Relaxed structures from a DFT study of Y in place of Ga at the 180° domain wall on (10-10) in wurtzite GaN

They can include metastable forms and reference structures, such as a clean host or a free molecule. Learned potentials proposed many of the starting structures, and made any amorphous part.

The defect with the wall at one place (Ga107N108Y), relaxed in r2SCAN+rVV10:
216
Lattice="10.3488 0 0 0 9.5308 0 0.0003 1.5883 24.8542" pbc="T T T"
N 2.861 2.294 0.971
Ga 4.84 2.294 0.98
N 8.034 2.294 0.968
Ga 10.013 2.293 0.973
N 2.862 5.473 0.971
Ga 4.84 5.473 0.98
N 8.034 5.473 0.968
Ga 10.013 5.474 0.974
N 2.861 8.648 0.972
Ga 4.84 8.649 0.981
N 8.034 8.648 0.97
Ga 10.013 8.648 0.978
Ga 2.233 0.706 1.847
Ga 7.407 0.706 1.846
N 0.294 3.883 1.848
Ga 2.233 3.883 1.843
Ga 7.405 3.883 1.842
Ga 2.233 7.06 1.848
Ga 7.406 7.06 1.846
N 0.293 0.707 1.857
N 5.467 0.706 1.865
N 5.467 3.883 1.861
N 0.293 7.06 1.858
N 5.467 7.06 1.865
N 2.868 0.707 3.69
Ga 4.813 0.706 3.699
N 8.042 0.707 3.688
Ga 9.988 0.708 3.69
N 2.87 3.883 3.683
Ga 4.813 3.883 3.695
N 8.041 3.883 3.683
Ga 9.986 3.883 3.676
N 2.868 7.06 3.69
Ga 4.813 7.06 3.699
N 8.042 7.06 3.689
Ga 9.988 7.059 3.69
N 0.282 2.303 4.583
Ga 2.231 2.298 4.596
N 5.455 2.296 4.604
Ga 7.403 2.296 4.597
N 0.282 5.464 4.584
Ga 2.231 5.469 4.596
N 5.455 5.47 4.604
Ga 7.403 5.47 4.597
N 0.282 8.649 4.59
Ga 2.231 8.649 4.6
N 5.455 8.649 4.607
Ga 7.405 8.649 4.6
N 2.869 2.3 6.43
Ga 4.815 2.298 6.438
N 8.038 2.3 6.432
Ga 9.986 2.311 6.41
N 2.869 5.466 6.431
Ga 4.815 5.469 6.438
N 8.038 5.467 6.432
Ga 9.986 5.455 6.41
N 2.865 8.649 6.439
Ga 4.814 8.649 6.441
N 8.043 8.649 6.435
Ga 9.993 8.649 6.421
N 0.279 0.73 7.296
Ga 2.225 0.714 7.34
Ga 7.402 0.708 7.343
N 0.279 7.037 7.296
Ga 2.225 7.052 7.34
Ga 7.402 7.058 7.343
N 5.455 0.709 7.351
N 0.278 3.883 7.351
Ga 2.228 3.883 7.352
N 5.451 3.883 7.361
Ga 7.399 3.883 7.353
N 5.455 7.058 7.351
Ga 9.991 0.726 9.118
Ga 9.991 7.041 9.118
N 2.875 0.73 9.172
Ga 4.813 0.721 9.184
N 8.034 0.704 9.184
N 2.859 3.883 9.191
Ga 4.811 3.883 9.197
N 8.041 3.883 9.188
Ga 9.99 3.883 9.189
N 2.875 7.036 9.172
Ga 4.813 7.045 9.184
N 8.034 7.062 9.184
N 0.352 8.649 9.859
Ga 2.26 8.649 10.038
N 0.265 2.286 10.112
Ga 2.216 2.296 10.105
N 5.455 2.297 10.114
Ga 7.399 2.295 10.097
N 0.265 5.48 10.112
Ga 2.216 5.471 10.105
N 5.455 5.469 10.114
Ga 7.399 5.471 10.097
N 5.398 8.649 10.102
Ga 7.341 8.649 10.079
N 2.881 2.313 11.934
N 8.035 2.289 11.94
N 2.881 5.453 11.934
N 8.035 5.478 11.94
N 2.799 8.649 11.942
N 7.849 8.649 11.937
Y 10.042 8.648 11.946
Ga 4.81 2.31 11.956
Ga 9.981 2.331 11.971
Ga 9.981 5.435 11.971
Ga 4.81 5.456 11.956
Ga 4.779 8.649 11.961
Ga 2.235 3.883 12.836
Ga 7.422 3.883 12.833
Ga 7.347 7.045 12.832
Ga 7.347 10.252 12.832
N 0.26 3.883 12.855
N 5.449 3.883 12.851
Ga 2.288 7.015 12.878
N 5.372 7.051 12.865
N 5.372 10.246 12.865
Ga 2.288 10.282 12.878
N 0.341 0.894 12.967
N 0.341 6.872 12.967
Ga 0.336 3.883 14.8
N 2.317 3.883 14.782
Ga 5.526 3.883 14.794
N 7.506 3.883 14.775
N 2.366 7.063 14.822
Ga 5.498 7.056 14.808
N 7.483 7.056 14.774
N 2.366 10.234 14.822
Ga 5.498 10.241 14.808
N 7.483 10.241 14.774
Ga 0.386 7.02 14.861
Ga 0.386 10.277 14.861
Ga 8.125 8.649 15.647
Ga 2.96 2.309 15.683
N 4.897 2.306 15.692
Ga 8.124 2.293 15.663
N 10.062 2.314 15.725
Ga 2.959 5.458 15.683
N 4.897 5.461 15.692
Ga 8.124 5.474 15.663
N 10.062 5.452 15.725
Ga 2.973 8.649 15.697
N 4.906 8.649 15.698
N 10.075 8.649 15.675
Ga 0.369 2.305 17.546
N 2.316 2.3 17.523
Ga 5.547 2.297 17.526
N 7.49 2.295 17.509
Ga 0.37 5.461 17.546
N 2.316 5.467 17.523
Ga 5.547 5.469 17.526
N 7.49 5.471 17.509
Ga 0.367 8.649 17.525
N 2.313 8.649 17.527
Ga 5.556 8.649 17.528
N 7.5 8.649 17.501
Ga 2.955 3.883 18.438
N 4.903 3.883 18.436
Ga 8.126 3.883 18.425
Ga 2.954 7.058 18.43
N 4.904 7.06 18.43
Ga 8.129 7.06 18.419
N 10.077 7.061 18.434
Ga 2.954 10.239 18.43
N 4.904 10.237 18.429
Ga 8.129 10.237 18.419
N 10.077 10.237 18.433
N 10.073 3.883 18.456
Ga 0.365 3.883 20.281
N 2.314 3.883 20.27
Ga 5.54 3.883 20.27
N 7.487 3.883 20.261
Ga 0.365 7.061 20.268
N 2.314 7.059 20.265
Ga 5.54 7.06 20.265
N 7.489 7.061 20.256
Ga 0.365 10.236 20.268
N 2.314 10.238 20.265
Ga 5.54 10.238 20.265
N 7.489 10.237 20.256
Ga 2.957 2.294 21.172
N 4.901 2.294 21.178
Ga 8.13 2.293 21.165
N 10.075 2.291 21.181
Ga 2.957 5.473 21.172
N 4.901 5.473 21.178
Ga 8.13 5.473 21.165
N 10.075 5.475 21.181
Ga 2.957 8.649 21.168
N 4.902 8.649 21.175
Ga 8.13 8.649 21.164
N 10.075 8.649 21.177
Ga 0.362 2.293 23.02
N 2.302 2.294 23.005
Ga 5.537 2.294 23.019
N 7.476 2.294 23
Ga 0.362 5.473 23.02
N 2.302 5.472 23.006
Ga 5.537 5.472 23.019
N 7.476 5.472 23
Ga 0.363 8.649 23.017
N 2.303 8.649 23.003
Ga 5.537 8.649 23.017
N 7.476 8.649 22.998
Ga 2.93 3.883 23.886
N 4.909 3.883 23.894
Ga 8.103 3.883 23.881
N 10.082 3.883 23.89
Ga 2.93 7.061 23.886
N 4.91 7.061 23.894
Ga 8.103 7.061 23.882
N 10.082 7.062 23.891
Ga 2.93 10.236 23.887
N 4.909 10.236 23.895
Ga 8.104 10.236 23.883
N 10.082 10.236 23.894

The defect with the wall at one place (Ga107N108Y), relaxed in r2SCAN+rVV10:
216
Lattice="10.3488 0 0 0 9.5308 0 0.0003 1.5883 24.8542" pbc="T T T"
N 2.863 2.294 0.969
Ga 4.841 2.294 0.978
N 8.036 2.294 0.968
Ga 10.015 2.293 0.974
N 2.863 5.473 0.97
Ga 4.841 5.473 0.979
N 8.036 5.473 0.969
Ga 10.015 5.474 0.975
N 2.863 8.649 0.971
Ga 4.841 8.649 0.98
N 8.036 8.648 0.971
Ga 10.015 8.648 0.979
Ga 2.235 0.706 1.846
Ga 7.408 0.707 1.846
N 0.296 3.883 1.848
Ga 2.235 3.883 1.842
Ga 7.407 3.883 1.842
Ga 2.235 7.06 1.847
Ga 7.408 7.06 1.847
N 0.295 0.707 1.857
N 5.469 0.706 1.863
N 5.468 3.883 1.86
N 0.295 7.06 1.859
N 5.469 7.06 1.864
N 2.871 0.707 3.689
Ga 4.815 0.706 3.698
N 8.045 0.707 3.689
Ga 9.99 0.708 3.69
N 2.872 3.883 3.682
Ga 4.815 3.883 3.694
N 8.043 3.883 3.684
Ga 9.988 3.883 3.676
N 2.871 7.06 3.689
Ga 4.815 7.06 3.698
N 8.045 7.06 3.69
Ga 9.99 7.059 3.691
N 0.285 2.303 4.584
Ga 2.234 2.298 4.596
N 5.458 2.296 4.603
Ga 7.406 2.296 4.598
N 0.285 5.464 4.585
Ga 2.234 5.469 4.596
N 5.458 5.47 4.603
Ga 7.406 5.47 4.598
N 0.285 8.649 4.591
Ga 2.234 8.649 4.6
N 5.458 8.649 4.606
Ga 7.408 8.649 4.601
N 2.872 2.3 6.43
Ga 4.818 2.298 6.436
N 8.041 2.3 6.434
Ga 9.989 2.311 6.411
N 2.872 5.466 6.43
Ga 4.818 5.469 6.436
N 8.041 5.467 6.434
Ga 9.989 5.455 6.411
N 2.868 8.649 6.438
Ga 4.817 8.649 6.44
N 8.046 8.649 6.437
Ga 9.996 8.649 6.422
N 0.282 0.73 7.297
Ga 2.229 0.714 7.341
N 5.459 0.709 7.35
Ga 7.406 0.709 7.346
N 0.282 7.037 7.297
Ga 2.229 7.053 7.341
N 5.459 7.058 7.35
Ga 7.406 7.058 7.346
N 0.281 3.883 7.353
Ga 2.232 3.883 7.352
N 5.455 3.883 7.359
Ga 7.403 3.883 7.356
Ga 9.994 0.726 9.118
Ga 9.994 7.041 9.118
N 2.879 0.731 9.172
Ga 4.816 0.722 9.18
N 8.038 0.704 9.187
N 2.863 3.883 9.19
Ga 4.815 3.883 9.194
N 8.045 3.883 9.192
Ga 9.993 3.883 9.19
N 2.879 7.036 9.172
Ga 4.816 7.045 9.18
N 8.038 7.063 9.187
N 0.356 8.649 9.861
Ga 2.268 8.649 10.044
N 0.271 2.287 10.115
Ga 2.225 2.296 10.109
N 5.46 2.298 10.112
Ga 7.408 2.295 10.109
N 0.271 5.48 10.115
Ga 2.225 5.47 10.109
N 5.46 5.469 10.112
Ga 7.408 5.472 10.109
N 5.401 8.649 10.098
Ga 7.346 8.649 10.09
N 2.878 2.314 11.938
Ga 4.815 2.309 11.947
N 2.878 5.453 11.938
Ga 4.815 5.458 11.947
N 2.796 8.649 11.946
N 7.844 8.649 11.947
Y 10.044 8.648 11.94
N 8.034 2.29 11.951
Ga 9.99 2.33 11.97
Ga 9.99 5.436 11.97
N 8.034 5.477 11.951
Ga 4.79 8.649 11.952
N 0.276 3.883 12.887
Ga 2.218 3.883 12.866
N 5.457 3.883 12.877
Ga 7.399 3.883 12.866
Ga 2.263 7.011 12.898
N 5.397 7.05 12.881
Ga 7.338 7.047 12.872
N 5.397 10.247 12.881
Ga 2.263 10.286 12.897
Ga 7.338 10.25 12.872
N 0.353 0.892 13.001
N 0.354 6.874 13.001
N 2.869 3.883 14.706
Ga 4.813 3.883 14.72
N 8.053 3.883 14.7
Ga 9.995 3.883 14.736
N 2.884 7.056 14.736
Ga 4.814 7.057 14.741
N 8.045 7.057 14.698
N 2.884 10.241 14.736
Ga 4.814 10.24 14.74
N 8.045 10.241 14.698
Ga 9.992 7.019 14.777
Ga 9.992 10.278 14.777
Ga 2.24 2.301 15.61
N 5.447 2.301 15.606
Ga 7.423 2.3 15.593
Ga 2.24 5.466 15.611
N 5.447 5.466 15.606
Ga 7.423 5.467 15.593
N 0.259 8.649 15.61
Ga 2.242 8.649 15.599
N 5.454 8.649 15.602
Ga 7.43 8.649 15.59
N 0.262 2.32 15.661
N 0.262 5.446 15.661
Ga 5.518 2.296 17.548
N 7.498 2.296 17.535
Ga 5.518 5.47 17.548
N 7.498 5.471 17.535
N 2.319 8.649 17.54
Ga 5.523 8.649 17.545
N 7.503 8.649 17.532
Ga 0.347 2.305 17.584
N 2.327 2.297 17.552
Ga 0.348 5.461 17.584
N 2.327 5.469 17.552
Ga 0.342 8.648 17.556
Ga 2.956 3.883 18.427
N 4.895 3.883 18.436
Ga 8.123 3.883 18.419
Ga 2.952 7.062 18.418
N 4.893 7.061 18.429
Ga 8.126 7.059 18.413
N 10.065 7.061 18.442
Ga 2.952 10.235 18.417
N 4.893 10.236 18.429
Ga 8.126 10.238 18.413
N 10.065 10.236 18.442
N 10.061 3.883 18.466
Ga 0.368 3.883 20.291
N 2.314 3.883 20.268
Ga 5.542 3.883 20.273
N 7.486 3.883 20.261
Ga 0.367 7.062 20.277
N 2.314 7.061 20.261
Ga 5.542 7.06 20.268
N 7.487 7.06 20.257
Ga 0.367 10.235 20.276
N 2.314 10.236 20.261
Ga 5.542 10.237 20.268
N 7.487 10.237 20.256
Ga 2.955 2.293 21.167
N 4.9 2.293 21.175
Ga 8.128 2.294 21.164
N 10.074 2.291 21.183
Ga 2.955 5.473 21.167
N 4.9 5.473 21.175
Ga 8.128 5.473 21.164
N 10.074 5.475 21.183
Ga 2.955 8.649 21.165
N 4.901 8.649 21.173
Ga 8.128 8.649 21.162
N 10.073 8.649 21.179
Ga 0.364 2.292 23.022
N 2.303 2.293 23.003
Ga 5.538 2.294 23.018
N 7.476 2.294 23.001
Ga 0.364 5.473 23.022
N 2.303 5.472 23.004
Ga 5.537 5.472 23.017
N 7.476 5.472 23.001
Ga 0.363 8.649 23.02
N 2.303 8.649 23.002
Ga 5.537 8.649 23.017
N 7.477 8.649 22.999
Ga 2.931 3.883 23.884
N 4.91 3.883 23.892
Ga 8.104 3.883 23.882
N 10.083 3.882 23.891
Ga 2.931 7.061 23.884
N 4.91 7.061 23.893
Ga 8.104 7.061 23.882
N 10.082 7.062 23.892
Ga 2.931 10.236 23.885
N 4.91 10.236 23.894
Ga 8.104 10.237 23.884
N 10.083 10.236 23.895
